Relaxed structures from a DFT study of these cases:
- Ta in place of one Ti atom in the top plane of the Ti(0001) surface
- Ta in place of one Ti atom 2.2 Å below the Ti(0001) surface
- Ta in place of one Ti atom 4.5 Å below the Ti(0001) surface

They can include metastable forms, forms that only their symmetry keeps from distorting, and reference structures, such as a clean host or a free molecule. Many lattices were held, and may come from another functional. Learned potentials proposed many of the starting structures, and made any amorphous part.

A slab (1 Ta and 41 Ti atoms), relaxed in rev-vdW-DF2 with the first 14 atoms held:
42
Lattice="7.7096 0 0 -3.8548 6.6767 0 0 0 25" pbc="T T F"
Ti 6.058 0.318 5.5
Ti 1.101 1.272 5.5
Ti 3.855 2.225 5.5
Ti -1.101 3.179 5.5
Ti 1.652 4.133 5.5
Ti 4.405 5.087 5.5
Ti -0.551 6.041 5.5
Ti 4.406 0.636 7.805
Ti -0.551 1.59 7.805
Ti 2.203 2.543 7.805
Ti 4.956 3.497 7.805
Ti 0 4.451 7.805
Ti 2.753 5.405 7.805
Ti -2.203 6.359 7.805
Ti 6.063 0.318 10.144
Ti 1.102 1.271 10.137
Ti 3.852 2.227 10.137
Ti -1.103 3.18 10.139
Ti 1.648 4.141 10.143
Ti 4.4 5.083 10.144
Ti -0.552 6.044 10.137
Ti 4.39 0.643 12.434
Ti -0.521 1.614 12.442
Ti 2.202 2.531 12.434
Ti 4.957 3.459 12.443
Ti -0.039 4.468 12.442
Ti 2.75 5.407 12.42
Ti -2.195 6.367 12.435
Ti 6.043 0.401 14.741
Ti 1.583 4.086 14.741
Ti 4.473 5.058 14.741
Ti 1.087 1.232 14.831
Ti 3.817 2.258 14.832
Ti -1.107 3.184 14.834
Ti -0.51 6.055 14.831
Ta 2.746 5.409 16.784
Ti 4.437 0.655 16.981
Ti -0.559 1.589 17.015
Ti 2.164 2.574 16.981
Ti 4.946 3.506 17.017
Ti 0 4.456 17.018
Ti -2.216 6.322 16.978

A slab (1 Ta and 41 Ti atoms), relaxed in rev-vdW-DF2 with the first 14 atoms held:
42
Lattice="7.7096 0 0 -3.8548 6.6767 0 0 0 25" pbc="T T F"
Ti 6.058 0.318 5.5
Ti 1.101 1.272 5.5
Ti 3.855 2.225 5.5
Ti -1.101 3.179 5.5
Ti 1.652 4.133 5.5
Ti 4.405 5.087 5.5
Ti -0.551 6.041 5.5
Ti 4.406 0.636 7.805
Ti -0.551 1.59 7.805
Ti 2.203 2.543 7.805
Ti 4.956 3.497 7.805
Ti 0 4.451 7.805
Ti 2.753 5.405 7.805
Ti -2.203 6.359 7.805
Ti 6.063 0.317 10.141
Ti 1.101 1.276 10.141
Ti 3.854 2.228 10.139
Ti -1.104 3.176 10.14
Ti 1.656 4.133 10.139
Ti 4.404 5.084 10.139
Ti -0.55 6.041 10.131
Ti 4.405 0.635 12.438
Ti -0.548 1.59 12.441
Ti 2.203 2.546 12.436
Ti 4.956 3.494 12.436
Ti 0.002 4.454 12.437
Ti 2.759 5.405 12.437
Ti -2.198 6.356 12.438
Ti 6.055 0.335 14.8
Ti 1.095 1.26 14.8
Ti 3.869 2.229 14.793
Ti -1.082 3.179 14.798
Ti 1.653 4.124 14.791
Ti 4.404 5.096 14.793
Ta -0.545 6.044 14.822
Ti 2.21 2.538 16.946
Ti 4.966 3.503 16.947
Ti 2.751 5.406 16.945
Ti 4.42 0.665 17.001
Ti -0.546 1.591 16.971
Ti 0.023 4.429 16.997
Ti -2.226 6.355 16.999

A slab (1 Ta and 41 Ti atoms), relaxed in rev-vdW-DF2 with the first 14 atoms held:
42
Lattice="7.7096 0 0 -3.8548 6.6767 0 0 0 25" pbc="T T F"
Ti 6.058 0.318 5.5
Ti 1.101 1.272 5.5
Ti 3.855 2.225 5.5
Ti -1.101 3.179 5.5
Ti 1.652 4.133 5.5
Ti 4.405 5.087 5.5
Ti -0.551 6.041 5.5
Ti 4.406 0.636 7.805
Ti -0.551 1.59 7.805
Ti 2.203 2.543 7.805
Ti 4.956 3.497 7.805
Ti 0 4.451 7.805
Ti 2.753 5.405 7.805
Ti -2.203 6.359 7.805
Ti 6.061 0.318 10.127
Ti 1.101 1.275 10.127
Ti -1.103 3.179 10.127
Ti 3.854 2.227 10.152
Ti 1.653 4.135 10.152
Ti 4.406 5.087 10.152
Ti -0.55 6.043 10.15
Ti 4.419 0.632 12.449
Ti -0.008 4.448 12.448
Ti -2.199 6.373 12.448
Ta -0.548 1.592 12.469
Ti 2.205 2.539 12.452
Ti 4.967 3.502 12.452
Ti 2.751 5.412 12.451
Ti 6.072 0.329 14.837
Ti 1.095 1.281 14.837
Ti 3.85 2.229 14.811
Ti -1.095 3.172 14.838
Ti 1.661 4.147 14.81
Ti 4.415 5.083 14.81
Ti -0.546 6.045 14.805
Ti 4.402 0.639 16.969
Ti -0.546 1.594 17.015
Ti 2.205 2.558 16.977
Ti 4.954 3.495 16.978
Ti 0.009 4.462 16.969
Ti 2.768 5.405 16.977
Ti -2.195 6.355 16.967
